Relaxed structures: Pmmn RuB2(110) on Fm-3m Al(110)

1 cell of RuB2(110) on 2 of Al(110), with [001] along [001]; the film is strained by +3.1% and −1.5% in the plane and −0.6% along its normal. The learned potential PET-MAD placed the film on the substrate, for up to three pairs of terminations. DFT then relaxed up to 6 Å on each side of the interface, with the rest of the substrate held and the rest of the film rigid, and the same atoms of each slab alone.

The interface (18 Al, 20 B and 10 Ru atoms), relaxed in r2SCAN+rVV10:
48
Lattice="0 3.9777 0 -5.6254 0 0 0 0 38.4" pbc="T T F"
Al -2.813 0.001 7.635
Al 0 0.001 7.635
Al -4.22 1.988 8.954
Al -1.407 1.988 8.954
Al -5.624 3.976 10.427
Al -2.812 3.976 10.427
Al -4.218 1.987 11.796
Al -1.405 1.987 11.796
Al -2.813 0 13.237
Al 0 0 13.237
Al -4.237 1.989 14.702
Al -1.424 1.99 14.702
Al -2.82 0.003 16.106
Al -0.008 3.976 16.106
Al -4.255 2.006 17.548
Al -1.443 1.973 17.55
Al -5.556 0.046 18.875
Al -2.744 3.932 18.875
B -2.037 1.449 20.467
B -4.85 2.53 20.469
Ru -4.026 0.599 20.961
Ru -1.213 3.379 20.961
B -0.421 1.446 21.326
B -3.234 2.531 21.327
B -3.632 1.453 22.892
B -0.82 2.525 22.891
Ru -0.021 0.593 23.36
Ru -2.836 3.384 23.364
B -2.014 1.448 23.82
B -4.827 2.529 23.82
B -5.21 1.443 25.305
B -2.394 2.536 25.309
Ru -1.582 0.598 25.767
Ru -4.404 3.372 25.775
B -3.593 1.436 26.235
B -0.777 2.528 26.236
B -1.148 1.436 27.718
B -3.961 2.528 27.719
Ru -3.149 0.595 28.146
Ru -0.335 3.369 28.15
B -5.159 1.435 28.65
B -2.345 2.53 28.649
B -2.739 1.407 30.292
B -5.552 2.555 30.288
Ru -4.747 0.605 30.53
Ru -1.925 3.358 30.532
B -1.082 1.403 30.909
B -3.893 2.558 30.903

The strained slab of Pmmn RuB2(110) alone (20 B and 10 Ru atoms), relaxed in r2SCAN+rVV10:
30
Lattice="0 3.9777 0 -5.6254 0 0 0 0 24" pbc="T T F"
B -2.027 1.418 6.853
B -4.84 2.562 6.852
Ru -4.008 0.614 7.237
Ru -1.196 3.366 7.236
B -0.382 1.414 7.45
B -3.195 2.566 7.45
B -3.606 1.444 9.11
B -0.795 2.535 9.109
Ru -5.619 0.595 9.604
Ru -2.808 3.384 9.61
B -1.983 1.451 10.04
B -4.796 2.528 10.04
B -5.182 1.443 11.532
B -2.366 2.537 11.536
Ru -1.554 0.598 11.994
Ru -4.376 3.373 12.003
B -3.565 1.437 12.462
B -0.749 2.529 12.463
B -1.12 1.437 13.945
B -3.933 2.529 13.946
Ru -3.121 0.596 14.374
Ru -0.307 3.369 14.377
B -5.131 1.436 14.877
B -2.317 2.53 14.876
B -2.711 1.407 16.52
B -5.524 2.556 16.515
Ru -4.719 0.606 16.758
Ru -1.897 3.358 16.76
B -1.054 1.404 17.137
B -3.865 2.558 17.13
